Relaxed crystal structures

Bi2O3 (Pa-3), no spin, relaxed in r2SCAN:
{"group": "Pa-3", "cell": {"a": 11.338}, "sites": [["Bi", "8c", 0.2566, 0.2566, 0.2566], ["Bi", "24d", 0.483, -0.0085, 0.2405], ["O", "24d", 0.3577, 0.1868, 0.3994], ["O", "24d", 0.4184, -0.1299, 0.1181]]}

Bi2O3 (C2/m), no spin, relaxed in r2SCAN:
{"group": "C2/m", "cell": {"a": 13.811, "b": 7.835, "c": 7.152, "beta": 111.67}, "sites": [["Bi", "4i", -0.1176, 0, 0.2433], ["Bi", "4i", -0.3704, 0, -0.229], ["Bi", "8j", -0.1321, 0.2468, -0.2395], ["O", "4i", -0.2813, 0, 0.077], ["O", "4i", -0.1004, 0, -0.3203], ["O", "8j", -0.0882, 0.2047, 0.075], ["O", "8j", -0.2937, 0.193, -0.3318]]}

Bi2O3 (Cmcm), no spin, relaxed in r2SCAN:
{"group": "Cmcm", "cell": {"a": 7.828, "b": 11.911, "c": 7.69}, "sites": [["Bi", "8g", 0.2477, 0.0026, 0.25], ["Bi", "8f", 0, -0.2315, -0.0019], ["O", "4c", 0, 0.0688, 0.25], ["O", "4c", 0, -0.2995, 0.25], ["O", "16h", 0.2102, -0.1211, 0.049]]}

Bi2O3 (P-1), no spin, relaxed in r2SCAN:
{"group": "P-1", "cell": {"a": 7.817, "b": 7.005, "c": 7.077, "alpha": 101.48, "beta": 71.71, "gamma": 91.53}, "sites": [["Bi", "2i", 0.443, 0.3635, 0.2251], ["Bi", "2i", -0.0579, 0.368, 0.243], ["Bi", "2i", 0.1776, -0.1191, 0.2487], ["Bi", "2i", 0.3119, 0.1016, -0.2417], ["O", "2i", 0.1744, 0.477, 0.3123], ["O", "2i", 0.269, -0.1204, -0.0734], ["O", "2i", 0.3512, 0.1021, 0.3254], ["O", "2i", 0.084, 0.2902, -0.0735], ["O", "2i", 0.4753, 0.2884, -0.0839], ["O", "2i", -0.0469, 0.0932, 0.3299]]}

Bi2O3 (P-1), relaxed in r2SCAN:
{"group": "P-1", "cell": {"a": 7.817, "b": 7.006, "c": 7.077, "alpha": 101.48, "beta": 71.71, "gamma": 91.53}, "sites": [["Bi", "2i", 0.443, 0.3635, 0.2251], ["Bi", "2i", -0.0579, 0.368, 0.243], ["Bi", "2i", 0.1776, -0.1191, 0.2487], ["Bi", "2i", 0.3118, 0.1016, -0.2417], ["O", "2i", 0.1744, 0.477, 0.3123], ["O", "2i", 0.269, -0.1204, -0.0734], ["O", "2i", 0.3511, 0.1021, 0.3254], ["O", "2i", 0.084, 0.2902, -0.0735], ["O", "2i", 0.4753, 0.2884, -0.0839], ["O", "2i", -0.0469, 0.0932, 0.3299]]}

Bi2O3 (P63mc), no spin, relaxed in r2SCAN:
{"group": "P6_3mc", "cell": {"a": 7.693, "c": 5.951}, "sites": [["Bi", "2b", "1/3", "2/3", 0], ["Bi", "6c", 0.1747, 0.8253, 0.4961], ["O", "6c", 0.1266, 0.8734, 0.8874], ["O", "6c", 0.4608, 0.5392, 0.2168]]}

Bi2O3 (Pccn), relaxed in PBEsol:
{"group": "Pccn", "cell": {"a": 4.975, "b": 12.641, "c": 5.598}, "sites": [["Bi", "8e", 0.0369, 0.126, 0.1816], ["O", "4c", 0.25, 0.25, -0.0188], ["O", "8e", 0.1113, 0.0587, -0.1744]]}
